Relaxed structures: P-4m2 Ga2AsP(100) [zincblende (110)] on F-43m AlAs(110)

1 cell of Ga2AsP(100) on 1 of AlAs(110), with [010] along [1-10]; the film is strained by +2.4% and +1.9% in the plane and −0.9% along its normal. The learned potential PET-MAD placed the film on the substrate, for up to three pairs of terminations. DFT then relaxed up to 6 Å on each side of the interface, with the rest of the substrate held and the rest of the film rigid, and the same atoms of each slab alone.

The strained slab of P-4m2 Ga2AsP(100) [zincblende (110)] alone (6 As, 12 Ga and 6 P atoms), relaxed in r2SCAN+rVV10:
24
Lattice="4.0073 0 0 0 5.6672 0 0 0 35.84" pbc="T T F"
P 3.998 1.277 7.076
Ga 1.995 2.396 7.61
Ga 4 0.043 9.101
As 1.996 4.277 9.123
P 4 1.407 11.077
Ga 1.996 2.759 11.08
Ga 4 0.025 13.014
As 1.996 4.253 13.015
P 4.002 1.421 14.952
Ga 1.999 2.775 14.954
Ga 4 0.025 16.89
As 1.996 4.253 16.892
P 4.002 1.421 18.828
Ga 1.999 2.775 18.831
Ga 4 0.025 20.767
As 1.996 4.253 20.769
P 4.002 1.421 22.705
Ga 1.999 2.775 22.707
Ga 4.003 0.011 24.62
As 1.997 4.224 24.669
P 4 1.431 26.557
Ga 1.999 2.777 26.683
Ga 3.994 5.288 28.052
As 1.989 4.113 28.765

The interface (9 Al, 15 As, 12 Ga and 6 P atoms), relaxed in r2SCAN+rVV10:
42
Lattice="4.0073 0 0 0 5.6672 0 0 0 53.76" pbc="T T F"
As 2 4.08 7.058
Al 4.004 5.238 7.737
Al 2.004 2.849 9.18
As 4.007 1.425 9.293
As 2.005 4.222 11.257
Al 0.002 5.653 11.296
As 0 1.417 13.279
Al 2.004 2.834 13.279
Al 0 0 15.283
As 2.004 4.25 15.283
As 0 1.417 17.287
Al 2.004 2.834 17.287
As 2.003 4.25 19.29
Al 0.001 5.663 19.277
As 0 1.416 21.273
Al 2.004 2.83 21.29
As 2.004 4.252 23.29
Al 0 5.666 23.265
As 0 1.423 25.251
Ga 2.004 2.849 25.312
P 2.004 4.258 27.218
Ga 0.001 5.604 27.187
As 4.005 1.42 29.131
Ga 2.003 2.859 29.141
P 2.003 4.253 31.069
Ga 0.001 5.607 31.071
As 4.005 1.418 33.01
Ga 2.002 2.857 33.008
P 2.003 4.253 34.946
Ga 0.001 5.607 34.948
As 4.005 1.418 36.886
Ga 2.002 2.857 36.884
P 2.003 4.253 38.822
Ga 0.001 5.607 38.825
As 4.005 1.418 40.763
Ga 2.002 2.857 40.761
P 2.002 4.234 42.696
Ga 0.001 5.593 42.693
As 4.004 1.432 44.649
Ga 2.002 2.865 44.674
Ga 4 5.231 46.176
P 1.996 4.103 46.702

The strained slab of P-4m2 Ga2AsP(100) [zincblende (110)] alone (6 As, 12 Ga and 6 P atoms), relaxed in r2SCAN+rVV10:
24
Lattice="4.0073 0 0 0 5.6672 0 0 0 35.84" pbc="T T F"
As 4 1.268 7.074
Ga 1.996 2.446 7.786
Ga 0 5.606 9.159
P 2.002 4.258 9.28
As 0 1.39 11.171
Ga 2.005 2.846 11.218
P 2.003 4.253 13.133
Ga 0.001 5.607 13.135
As 4.005 1.418 15.073
Ga 2.002 2.857 15.072
P 2.003 4.253 17.009
Ga 0.001 5.607 17.012
Ga 2.002 2.857 18.948
As 4.005 1.418 18.95
P 2.003 4.253 20.886
Ga 0.001 5.607 20.889
As 4.005 1.418 22.827
Ga 2.002 2.857 22.825
P 2.002 4.234 24.76
Ga 0.001 5.593 24.757
As 4.004 1.432 26.713
Ga 2.002 2.865 26.738
Ga 4 5.231 28.24
P 1.996 4.103 28.765
